Relaxed structures from a DFT study of the hcp Ru(0001) / R-3m CaSi2(11-20) junction

They can include metastable forms and reference structures, such as a clean host or a free molecule. Learned potentials proposed many of the starting structures, and made any amorphous part.

The stack (Ca32Ru160Si64), relaxed in r2SCAN under constraints:
256
Lattice="10.9338 0 0 -2.8138 18.5615 0 0 0 33" pbc="T T F"
Ru -0.007 1.55 6.5
Ru 2.726 1.55 6.5
Ru 5.459 1.55 6.5
Ru 8.193 1.55 6.5
Ru 1.349 3.871 6.5
Ru 4.083 3.871 6.5
Ru 6.816 3.871 6.5
Ru 9.55 3.871 6.5
Ru -0.028 6.191 6.5
Ru 2.706 6.191 6.5
Ru 5.439 6.191 6.5
Ru 8.173 6.191 6.5
Ru 1.329 8.511 6.5
Ru 4.063 8.511 6.5
Ru 6.796 8.511 6.5
Ru 9.529 8.511 6.5
Ru -0.048 10.831 6.5
Ru 2.686 10.831 6.5
Ru 5.419 10.831 6.5
Ru 8.153 10.831 6.5
Ru -1.424 13.151 6.5
Ru 1.309 13.151 6.5
Ru 4.042 13.151 6.5
Ru 6.776 13.151 6.5
Ru -0.068 15.472 6.5
Ru 2.666 15.472 6.5
Ru 5.399 15.472 6.5
Ru 8.133 15.472 6.5
Ru -1.445 17.792 6.5
Ru 1.289 17.792 6.5
Ru 4.022 17.792 6.5
Ru 6.756 17.792 6.5
Ru 1.357 2.317 8.63
Ru 4.091 2.317 8.63
Ru 6.824 2.317 8.63
Ru 9.558 2.317 8.63
Ru -0.019 4.637 8.63
Ru 2.714 4.637 8.63
Ru 5.448 4.637 8.63
Ru 8.181 4.637 8.63
Ru 1.337 6.957 8.63
Ru 4.071 6.957 8.63
Ru 6.804 6.957 8.63
Ru 9.538 6.957 8.63
Ru -0.039 9.277 8.63
Ru 2.694 9.277 8.63
Ru 5.427 9.277 8.63
Ru 8.161 9.277 8.63
Ru -1.416 11.597 8.63
Ru 1.317 11.597 8.63
Ru 4.051 11.597 8.63
Ru 6.784 11.597 8.63
Ru -0.06 13.917 8.63
Ru 2.674 13.917 8.63
Ru 5.407 13.917 8.63
Ru 8.141 13.917 8.63
Ru -1.436 16.238 8.63
Ru 1.297 16.238 8.63
Ru 4.031 16.238 8.63
Ru 6.764 16.238 8.63
Ru -2.813 18.558 8.63
Ru -0.08 18.558 8.63
Ru 2.654 18.558 8.63
Ru 5.387 18.558 8.63
Ru 0.011 1.557 10.746
Ru 5.449 1.557 10.749
Ru 8.203 1.559 10.716
Ru 6.816 3.897 10.739
Ru -1.426 13.155 10.749
Ru 4.044 13.158 10.748
Ru 1.28 17.786 10.749
Ru 4.012 17.785 10.736
Ru 6.764 17.789 10.731
Ru 2.731 1.554 10.761
Ru 1.361 3.881 10.776
Ru 4.076 3.882 10.766
Ru 9.56 3.89 10.753
Ru -0.027 6.197 10.776
Ru 2.71 6.192 10.783
Ru 5.442 6.201 10.775
Ru 8.176 6.209 10.77
Ru 1.333 8.506 10.762
Ru 4.062 8.504 10.768
Ru 6.799 8.509 10.756
Ru 9.534 8.509 10.77
Ru -0.042 10.833 10.764
Ru 2.681 10.827 10.763
Ru 5.419 10.83 10.771
Ru 8.151 10.833 10.756
Ru 1.31 13.154 10.774
Ru 6.78 13.159 10.764
Ru -0.076 15.472 10.761
Ru 2.661 15.467 10.762
Ru 5.4 15.463 10.755
Ru 8.139 15.465 10.765
Ru -1.44 17.784 10.757
Ru 0.02 0.017 12.85
Ru 8.18 0.022 12.804
Ru 6.851 2.338 12.784
Ru 9.57 2.331 12.825
Ru 2.731 -0.001 12.879
Ru 5.448 0.008 12.857
Ru 1.377 2.345 12.885
Ru 4.102 2.34 12.889
Ru -0.008 4.642 12.902
Ru 2.72 4.648 12.935
Ru 5.444 4.65 12.881
Ru 8.193 4.669 12.884
Ru 4.069 6.943 12.938
Ru 1.336 6.963 12.907
Ru 6.806 6.974 12.916
Ru 9.539 6.957 12.932
Ru -0.04 9.267 12.895
Ru 2.695 9.257 12.894
Ru 5.435 9.25 12.889
Ru 8.158 9.274 12.86
Ru -1.42 11.603 12.872
Ru 1.313 11.607 12.896
Ru 4.025 11.614 12.874
Ru 6.796 11.613 12.873
Ru -0.063 13.927 12.925
Ru 2.668 13.915 12.905
Ru 5.433 13.898 12.918
Ru 8.135 13.923 12.918
Ru -1.464 16.247 12.918
Ru 1.302 16.239 12.879
Ru 4.029 16.237 12.86
Ru 6.772 16.227 12.876
Ru 8.201 1.639 14.848
Ru 6.851 3.84 14.844
Ru -0.028 1.616 14.917
Ru 5.55 1.596 14.938
Ru 5.411 10.795 14.932
Ru 8.142 10.805 14.946
Ru 4.018 17.836 14.893
Ru 1.278 17.86 14.948
Ru 6.697 17.867 14.87
Ru 2.767 1.562 15.004
Ru 1.367 3.861 15.046
Ru 9.511 3.893 15.012
Ru 8.142 6.161 15.044
Ru 1.273 8.482 15.004
Ru 4.12 8.481 14.991
Ru 6.809 8.511 15.023
Ru 9.52 8.542 15.002
Ru -0.073 10.806 14.958
Ru 2.683 10.757 15.008
Ru -1.44 13.103 15.007
Ru 4.067 13.168 15.019
Ru -0.065 15.549 15.017
Ru 2.648 15.519 15.036
Ru 5.398 15.463 14.992
Ru -1.454 17.873 15.034
Ru 4.101 3.903 15.102
Ru 0.008 6.161 15.052
Ru 2.688 6.214 15.053
Ru 5.468 6.17 15.117
Ru 1.309 13.136 15.195
Ru 6.782 13.116 15.179
Ru 8.093 15.478 15.211
Si 10.693 0.107 16.746
Si 4.383 0.884 16.797
Si 1.296 11.373 16.835
Si 4.091 11.521 16.785
Si -0.142 14.001 16.841
Si 4.083 16.408 16.754
Si 6.635 16.528 16.828
Si 2.751 3.049 16.911
Si -0.248 7.758 16.925
Si 5.536 7.834 16.923
Si 6.693 11.25 16.852
Si 2.768 13.945 16.888
Si -1.496 16.425 16.895
Si 3.905 5.527 16.999
Si 9.465 5.558 16.952
Si 8.303 13.833 16.98
Ca 7.515 0.631 17.309
Ca 6.64 4.273 17.505
Ca 2.739 8.733 17.54
Ca -1.498 10.538 17.531
Ca -0.236 2.892 17.567
Ca 1.3 16.474 17.648
Ca 5.586 13.985 17.826
Ca 2.042 0.398 18.323
Ca 8.077 7.568 19.016
Ca 1.295 5.703 19.096
Si 0.34 8.488 19.189
Si 5.243 8.753 19.246
Si 6.941 10.492 19.238
Si 0.878 10.817 19.181
Si 3.666 16.882 19.206
Si 8.422 2.413 19.336
Si 4.204 4.549 19.319
Si 9.008 4.729 19.254
Si 3.115 14.538 19.264
Si 2.411 2.994 19.402
Si 7.947 14.774 19.389
Si -1.225 16.35 19.429
Ca 6.889 17.757 19.522
Ca 5.231 1.531 19.618
Ca 4.055 11.578 19.657
Ca -0.183 13.564 19.662
Si -0.633 7.77 21.246
Si 2.843 1.25 21.285
Si 7.631 1.554 21.343
Ca -0.024 2.557 21.283
Ca 6.688 4.507 21.284
Si 10.028 5.424 21.262
Si 3.836 5.813 21.323
Si 5.642 7.433 21.273
Ca 2.725 8.627 21.302
Ca -1.569 10.563 21.299
Si 1.754 11.508 21.309
Si 6.537 11.846 21.284
Si 2.145 13.857 21.316
Ca 1.213 16.755 21.309
Si 4.504 17.726 21.282
Si -1.681 18.059 21.272
Si 8.285 13.476 21.385
Ca 5.448 14.824 21.351
Ca 5.283 1.349 23.279
Si 8.736 2.27 23.279
Si 2.471 2.624 23.279
Si 4.241 4.297 23.279
Si 8.91 4.651 23.279
Ca 1.429 5.573 23.279
Ca 7.99 7.536 23.279
Si 0.509 8.458 23.279
Si 5.178 8.811 23.279
Si 6.947 10.484 23.279
Si 0.683 10.838 23.279
Ca 4.136 11.76 23.279
Ca -0.238 13.723 23.279
Si 3.215 14.645 23.279
Si 7.884 14.998 23.279
Si -1.28 16.671 23.279
Si 3.389 17.025 23.279
Ca 6.842 17.947 23.279
Si 2.887 1.204 25.214
Si 7.557 1.557 25.214
Ca 0.076 2.479 25.214
Ca 6.636 4.442 25.214
Si 10.089 5.364 25.214
Si 3.824 5.718 25.214
Si 5.594 7.391 25.214
Si -0.671 7.744 25.214
Ca 2.782 8.666 25.214
Ca -1.591 10.629 25.214
Si 1.862 11.551 25.214
Si 6.531 11.905 25.214
Si 8.301 13.578 25.214
Si 2.036 13.932 25.214
Ca 5.489 14.853 25.214
Ca 1.116 16.816 25.214
Si 4.568 17.738 25.214
Si -1.696 18.092 25.214

The stack (Ca32Ru160Si64), relaxed in r2SCAN under constraints:
256
Lattice="10.9338 0 0 -2.8138 18.5615 0 0 0 33" pbc="T T F"
Ru -0.007 1.55 6.5
Ru 2.726 1.55 6.5
Ru 5.459 1.55 6.5
Ru 8.193 1.55 6.5
Ru 1.349 3.871 6.5
Ru 4.083 3.871 6.5
Ru 6.816 3.871 6.5
Ru 9.55 3.871 6.5
Ru -0.028 6.191 6.5
Ru 2.706 6.191 6.5
Ru 5.439 6.191 6.5
Ru 8.173 6.191 6.5
Ru 1.329 8.511 6.5
Ru 4.063 8.511 6.5
Ru 6.796 8.511 6.5
Ru 9.529 8.511 6.5
Ru -0.048 10.831 6.5
Ru 2.686 10.831 6.5
Ru 5.419 10.831 6.5
Ru 8.153 10.831 6.5
Ru -1.424 13.151 6.5
Ru 1.309 13.151 6.5
Ru 4.042 13.151 6.5
Ru 6.776 13.151 6.5
Ru -0.068 15.472 6.5
Ru 2.666 15.472 6.5
Ru 5.399 15.472 6.5
Ru 8.133 15.472 6.5
Ru -1.445 17.792 6.5
Ru 1.289 17.792 6.5
Ru 4.022 17.792 6.5
Ru 6.756 17.792 6.5
Ru 1.357 2.317 8.63
Ru 4.091 2.317 8.63
Ru 6.824 2.317 8.63
Ru 9.558 2.317 8.63
Ru -0.019 4.637 8.63
Ru 2.714 4.637 8.63
Ru 5.448 4.637 8.63
Ru 8.181 4.637 8.63
Ru 1.337 6.957 8.63
Ru 4.071 6.957 8.63
Ru 6.804 6.957 8.63
Ru 9.538 6.957 8.63
Ru -0.039 9.277 8.63
Ru 2.694 9.277 8.63
Ru 5.427 9.277 8.63
Ru 8.161 9.277 8.63
Ru -1.416 11.597 8.63
Ru 1.317 11.597 8.63
Ru 4.051 11.597 8.63
Ru 6.784 11.597 8.63
Ru -0.06 13.917 8.63
Ru 2.674 13.917 8.63
Ru 5.407 13.917 8.63
Ru 8.141 13.917 8.63
Ru -1.436 16.238 8.63
Ru 1.297 16.238 8.63
Ru 4.031 16.238 8.63
Ru 6.764 16.238 8.63
Ru -2.813 18.558 8.63
Ru -0.08 18.558 8.63
Ru 2.654 18.558 8.63
Ru 5.387 18.558 8.63
Ru -0.003 1.545 10.741
Ru 2.71 1.542 10.749
Ru 5.468 1.558 10.726
Ru 8.205 1.55 10.748
Ru 4.082 3.879 10.724
Ru 6.835 3.882 10.75
Ru 9.547 3.876 10.743
Ru 2.711 6.195 10.739
Ru 1.279 17.789 10.741
Ru 4.031 17.787 10.741
Ru 1.348 3.864 10.756
Ru -0.028 6.194 10.77
Ru 5.445 6.205 10.765
Ru 8.178 6.194 10.771
Ru 1.325 8.524 10.751
Ru 4.061 8.522 10.758
Ru 6.793 8.516 10.758
Ru 9.532 8.511 10.762
Ru -0.057 10.83 10.769
Ru 2.68 10.834 10.785
Ru 5.415 10.839 10.766
Ru 8.144 10.832 10.783
Ru 1.305 13.149 10.756
Ru -1.446 13.156 10.775
Ru 4.048 13.154 10.766
Ru 6.776 13.154 10.758
Ru -0.085 15.47 10.779
Ru 2.672 15.466 10.753
Ru 5.411 15.461 10.776
Ru 8.126 15.461 10.788
Ru -1.455 17.779 10.751
Ru 6.765 17.773 10.76
Ru 5.46 0.019 12.808
Ru 8.232 0.004 12.845
Ru 4.086 2.317 12.819
Ru 6.846 2.325 12.839
Ru 5.466 4.622 12.836
Ru 1.366 6.96 12.85
Ru 1.312 16.236 12.839
Ru 10.93 0.007 12.882
Ru 1.352 2.311 12.897
Ru 9.579 2.324 12.857
Ru -0.013 4.612 12.869
Ru 2.711 4.641 12.852
Ru 8.186 4.656 12.917
Ru 4.054 6.967 12.882
Ru 6.826 6.968 12.898
Ru 9.532 6.952 12.907
Ru -0.047 9.269 12.93
Ru 2.671 9.27 12.911
Ru 5.417 9.291 12.889
Ru 8.154 9.258 12.89
Ru -1.433 11.597 12.895
Ru 1.299 11.596 12.901
Ru 4.033 11.599 12.916
Ru 6.77 11.615 12.925
Ru -0.079 13.908 12.88
Ru 2.686 13.915 12.877
Ru -1.47 16.238 12.931
Ru 4.043 16.224 12.866
Ru 6.765 16.229 12.937
Ru -0.104 18.55 12.873
Ru 5.42 13.917 12.957
Ru 8.111 13.939 12.985
Ru 4.114 3.837 14.831
Ru 5.455 1.619 14.855
Ru 8.205 1.586 14.926
Ru 0.073 6.126 14.935
Ru 5.459 6.128 14.947
Ru 1.302 13.205 14.932
Ru 2.659 15.518 14.936
Ru 1.276 17.797 14.903
Ru 3.987 17.869 14.868
Ru -0.013 1.532 15.001
Ru 2.847 1.538 14.965
Ru 6.791 3.847 15.011
Ru 9.538 3.835 14.981
Ru 2.711 6.154 14.977
Ru 1.304 8.446 15.02
Ru 4.105 8.511 15.022
Ru 6.793 8.549 15
Ru 9.514 8.477 15.02
Ru -0.116 10.819 15.041
Ru 5.377 10.842 14.987
Ru 8.12 10.8 14.983
Ru -0.012 15.475 15.002
Ru -1.441 17.835 14.989
Ru 1.416 3.863 15.075
Ru 6.767 13.119 15.095
Ru -1.432 13.19 15.068
Ru 3.98 13.177 15.076
Ru 6.771 17.836 15.055
Ru 8.153 6.137 15.162
Ru 2.643 10.806 15.153
Ru 5.348 15.474 15.203
Ru 8.181 15.472 15.222
Si 8.095 0.076 16.789
Si 1.472 2.15 16.796
Si 9.865 6.771 16.812
Si 4.159 6.872 16.764
Si 1.168 11.814 16.812
Si 3.875 16.561 16.8
Si -0.066 17.114 16.765
Si -0.054 4.427 16.896
Si 2.702 9.095 16.858
Si 3.962 11.595 16.95
Si -1.632 11.675 16.854
Si -1.158 14.683 16.942
Si 6.697 16.301 16.935
Si 6.554 5.478 16.991
Si 5.397 13.811 17.007
Si 7.586 7.688 17.073
Ca 4.918 0.467 17.322
Ca 6.56 10.463 17.545
Ca 8.136 2.858 17.61
Ca 3.747 3.994 17.551
Ca 2.247 14.45 17.607
Ca -0.217 9.321 17.691
Ca 1.6 6.633 18.039
Ca -2.796 18.517 17.955
Si 8.797 10.993 19.242
Ca 7.768 13.765 19.158
Si -0.142 14.804 19.215
Si 0.099 17.189 19.17
Si 5.637 2.343 19.347
Si 6.198 4.649 19.253
Si 8.33 8.604 19.279
Si 4.079 10.749 19.326
Si 4.88 14.836 19.322
Ca 5.139 7.613 19.41
Si 2.303 9.18 19.384
Si 6.66 16.41 19.447
Si 1.208 4.232 19.505
Ca 9.353 5.639 19.499
Si 10.434 2.641 19.554
Ca 4.032 17.88 19.569
Ca 2.36 1.522 19.724
Ca 1.121 11.949 19.716
Si 1.464 17.782 21.194
Ca 3.767 4.511 21.301
Si 7.019 5.479 21.31
Si 0.879 5.829 21.314
Si 2.666 7.515 21.256
Si 7.384 7.843 21.317
Ca -0.218 8.764 21.343
Ca 6.444 10.714 21.314
Si -1.219 11.635 21.333
Si -0.923 13.984 21.307
Si -0.088 1.188 21.407
Si 4.743 1.576 21.359
Ca 7.99 2.562 21.352
Si 3.626 12.013 21.387
Si 5.376 13.621 21.365
Ca 2.492 14.925 21.383
Ca -1.852 16.793 21.368
Si 6.3 18.092 21.361
Ca 2.318 1.405 23.311
Si 5.771 2.326 23.311
Si 10.44 2.68 23.311
Si 1.276 4.353 23.311
Si 5.945 4.707 23.311
Ca 9.398 5.629 23.311
Ca 5.025 7.592 23.311
Si 8.477 8.514 23.311
Si 2.213 8.867 23.311
Si 3.982 10.54 23.311
Si 8.652 10.894 23.311
Ca 1.17 11.816 23.311
Ca 7.731 13.779 23.311
Si 0.25 14.701 23.311
Si 4.919 15.054 23.311
Si 6.689 16.728 23.311
Si 0.424 17.081 23.311
Ca 3.877 18.003 23.311
Si -0.078 1.26 25.246
Si 4.592 1.613 25.246
Ca 8.044 2.535 25.246
Ca 3.671 4.498 25.246
Si 7.124 5.42 25.246
Si 0.859 5.774 25.246
Si 2.629 7.447 25.246
Si 7.298 7.8 25.246
Ca -0.183 8.722 25.246
Ca 6.378 10.685 25.246
Si -1.103 11.607 25.246
Si 3.566 11.961 25.246
Si 5.336 13.634 25.246
Si -0.929 13.988 25.246
Ca 2.524 14.909 25.246
Ca -1.849 16.873 25.246
Si 1.603 17.794 25.246
Si 6.273 18.148 25.246

The stack (Ca32Ru159Si64), relaxed in r2SCAN under constraints:
255
Lattice="10.9338 0 0 -2.8138 18.5615 0 0 0 33" pbc="T T F"
Ru -0.007 1.55 6.5
Ru 2.726 1.55 6.5
Ru 5.459 1.55 6.5
Ru 8.193 1.55 6.5
Ru 1.349 3.871 6.5
Ru 4.083 3.871 6.5
Ru 6.816 3.871 6.5
Ru 9.55 3.871 6.5
Ru -0.028 6.191 6.5
Ru 2.706 6.191 6.5
Ru 5.439 6.191 6.5
Ru 8.173 6.191 6.5
Ru 1.329 8.511 6.5
Ru 4.063 8.511 6.5
Ru 6.796 8.511 6.5
Ru 9.529 8.511 6.5
Ru -0.048 10.831 6.5
Ru 2.686 10.831 6.5
Ru 5.419 10.831 6.5
Ru 8.153 10.831 6.5
Ru -1.424 13.151 6.5
Ru 1.309 13.151 6.5
Ru 4.042 13.151 6.5
Ru 6.776 13.151 6.5
Ru -0.068 15.472 6.5
Ru 2.666 15.472 6.5
Ru 5.399 15.472 6.5
Ru 8.133 15.472 6.5
Ru -1.445 17.792 6.5
Ru 1.289 17.792 6.5
Ru 4.022 17.792 6.5
Ru 6.756 17.792 6.5
Ru 1.357 2.317 8.63
Ru 4.091 2.317 8.63
Ru 6.824 2.317 8.63
Ru 9.558 2.317 8.63
Ru -0.019 4.637 8.63
Ru 2.714 4.637 8.63
Ru 5.448 4.637 8.63
Ru 8.181 4.637 8.63
Ru 1.337 6.957 8.63
Ru 4.071 6.957 8.63
Ru 6.804 6.957 8.63
Ru 9.538 6.957 8.63
Ru -0.039 9.277 8.63
Ru 2.694 9.277 8.63
Ru 5.427 9.277 8.63
Ru 8.161 9.277 8.63
Ru -1.416 11.597 8.63
Ru 1.317 11.597 8.63
Ru 4.051 11.597 8.63
Ru 6.784 11.597 8.63
Ru -0.06 13.917 8.63
Ru 2.674 13.917 8.63
Ru 5.407 13.917 8.63
Ru 8.141 13.917 8.63
Ru -1.436 16.238 8.63
Ru 1.297 16.238 8.63
Ru 4.031 16.238 8.63
Ru 6.764 16.238 8.63
Ru -2.813 18.558 8.63
Ru -0.08 18.558 8.63
Ru 2.654 18.558 8.63
Ru 5.387 18.558 8.63
Ru 1.356 3.858 10.75
Ru 9.553 3.866 10.746
Ru -0.009 6.188 10.748
Ru 4.066 8.511 10.742
Ru 9.544 8.513 10.735
Ru 2.682 10.827 10.73
Ru 5.436 10.838 10.735
Ru 8.162 10.834 10.742
Ru 6.786 13.155 10.75
Ru 2.653 15.48 10.749
Ru 5.404 15.476 10.746
Ru 4.019 17.802 10.741
Ru -0.001 1.55 10.792
Ru 8.184 1.548 10.762
Ru 2.727 1.552 10.791
Ru 5.444 1.561 10.785
Ru 4.084 3.857 10.765
Ru 6.811 3.868 10.754
Ru 2.713 6.182 10.752
Ru 5.45 6.175 10.753
Ru 8.182 6.189 10.761
Ru 1.332 8.506 10.761
Ru 6.814 8.506 10.752
Ru -0.044 10.831 10.767
Ru -1.425 13.153 10.778
Ru 1.3 13.152 10.752
Ru 4.036 13.158 10.76
Ru -0.084 15.478 10.758
Ru 8.136 15.474 10.775
Ru -1.449 17.803 10.763
Ru 1.268 17.802 10.781
Ru 6.761 17.792 10.771
Ru 4.108 6.956 12.833
Ru 9.573 6.968 12.842
Ru 5.469 9.278 12.834
Ru 4.053 11.573 12.819
Ru 4.009 16.249 12.836
Ru 2.698 0.014 12.949
Ru 5.461 0.006 12.88
Ru 6.807 2.332 12.896
Ru 9.538 2.32 12.898
Ru -0.008 4.65 12.856
Ru 2.754 4.595 12.87
Ru 5.421 4.589 12.884
Ru 8.194 4.649 12.86
Ru 1.348 6.975 12.873
Ru 6.837 6.957 12.863
Ru -0.01 9.263 12.888
Ru 2.677 9.27 12.851
Ru 8.191 9.285 12.85
Ru -1.414 11.59 12.9
Ru 1.339 11.588 12.89
Ru 6.808 11.601 12.882
Ru -0.055 13.924 12.888
Ru 2.649 13.923 12.874
Ru 5.411 13.908 12.878
Ru 8.138 13.914 12.917
Ru 1.263 16.228 12.875
Ru 6.753 16.226 12.904
Ru -1.452 16.259 12.941
Ru 5.388 18.544 12.9
Ru 8.114 18.555 12.925
Ru 1.383 2.331 12.968
Ru 4.067 2.353 12.983
Ru 9.543 3.948 14.915
Ru 2.798 6.156 14.862
Ru 5.478 6.2 14.932
Ru 4.132 8.543 14.924
Ru 9.513 8.474 14.941
Ru 2.752 10.79 14.898
Ru 5.398 10.826 14.851
Ru 5.291 15.449 14.942
Ru 3.983 17.792 14.878
Ru 8.112 1.526 14.993
Ru 6.861 3.94 15.033
Ru 1.333 3.972 14.997
Ru 0.013 6.225 14.967
Ru 8.231 6.225 14.996
Ru 6.814 8.539 14.956
Ru -0.014 10.826 15.019
Ru 8.156 10.792 15.017
Ru -1.357 13.122 15.014
Ru 1.3 13.138 14.981
Ru 4.019 13.076 14.97
Ru -0.105 15.45 15.035
Ru 2.668 15.521 14.991
Ru -1.499 17.829 15.046
Ru 1.279 17.819 15.012
Ru 5.493 1.518 15.144
Ru -0.056 1.626 15.102
Ru 6.7 13.061 15.066
Ru 8.114 15.453 15.056
Ru 6.691 17.754 15.145
Ru 2.711 1.517 15.239
Ru 1.49 8.479 15.298
Ca 3.991 3.999 16.603
Si 9.287 2.483 16.79
Si 1.687 6.516 16.842
Si 5.475 7.747 16.773
Si -0.204 9.159 16.805
Si 8.174 13.76 16.808
Si 2.699 13.97 16.773
Si 6.474 15.943 16.833
Si 1.266 16.286 16.831
Si 10.798 0.211 16.919
Si 1.293 2.577 16.879
Si 6.884 5.524 16.854
Si -1.404 11.493 16.926
Si 4.308 0.589 16.972
Si 6.696 2.6 16.96
Si 5.206 13.684 16.966
Si 3.175 8.595 17.128
Ca 10.068 5.151 17.536
Ca 6.319 10.675 17.483
Ca 1.841 11.277 17.517
Ca 4.716 18.305 17.532
Ca -1.744 16.399 17.661
Ca 8.258 7.971 17.807
Ca 0.015 13.917 17.979
Si 1.246 3.522 19.096
Si 1.506 5.868 19.143
Si 4.338 12.182 19.102
Si 5.967 3.66 19.172
Si 3.838 9.786 19.165
Si 6.585 16.159 19.193
Si 2.22 18.231 19.228
Si 7.161 18.442 19.196
Ca 2.213 0.776 19.293
Si 7.615 5.392 19.308
Ca 3.419 15.144 19.304
Si 0.63 16.493 19.349
Ca 4.78 6.772 19.353
Si -0.534 11.571 19.454
Ca 8.812 2.596 19.618
Ca 0.551 8.712 19.576
Si 8.542 10.237 19.608
Ca 7.546 13.169 19.568
Si 0.309 2.853 21.199
Ca 3.53 3.752 21.197
Si 2.521 6.618 21.189
Si 7.229 6.937 21.222
Si 2.961 8.975 21.212
Ca 6.147 9.975 21.249
Ca 2.002 11.9 21.206
Si 5.154 12.888 21.2
Si -0.845 13.259 21.219
Si 0.956 14.913 21.214
Si 5.644 15.249 21.211
Si -0.07 0.521 21.257
Si 4.607 0.848 21.304
Si 6.341 2.473 21.296
Ca -0.789 5.699 21.269
Si 8.994 8.599 21.292
Ca -1.95 16.208 21.28
Ca 4.661 18.112 21.26
Ca 2.228 0.669 23.221
Ca 8.789 2.632 23.221
Si 1.308 3.554 23.221
Si 5.977 3.907 23.221
Si 7.747 5.58 23.221
Si 1.482 5.934 23.221
Ca 4.935 6.856 23.221
Ca 0.562 8.819 23.221
Si 4.015 9.741 23.221
Si 8.684 10.095 23.221
Si -0.48 11.768 23.221
Si 4.189 12.121 23.221
Ca 7.642 13.043 23.221
Ca 3.269 15.006 23.221
Si 6.721 15.928 23.221
Si 0.457 16.282 23.221
Si 2.226 17.955 23.221
Si 6.896 18.308 23.221
Si -0.045 0.46 25.156
Si 4.624 0.814 25.156
Si 6.394 2.487 25.156
Si 0.129 2.841 25.156
Ca 3.582 3.762 25.156
Ca -0.791 5.725 25.156
Si 2.661 6.647 25.156
Si 7.331 7.001 25.156
Si 9.1 8.674 25.156
Si 2.836 9.028 25.156
Ca 6.288 9.95 25.156
Ca 1.915 11.913 25.156
Si 5.368 12.834 25.156
Si -0.897 13.188 25.156
Si 0.873 14.861 25.156
Si 5.542 15.215 25.156
Ca -1.939 16.137 25.156
Ca 4.622 18.1 25.156
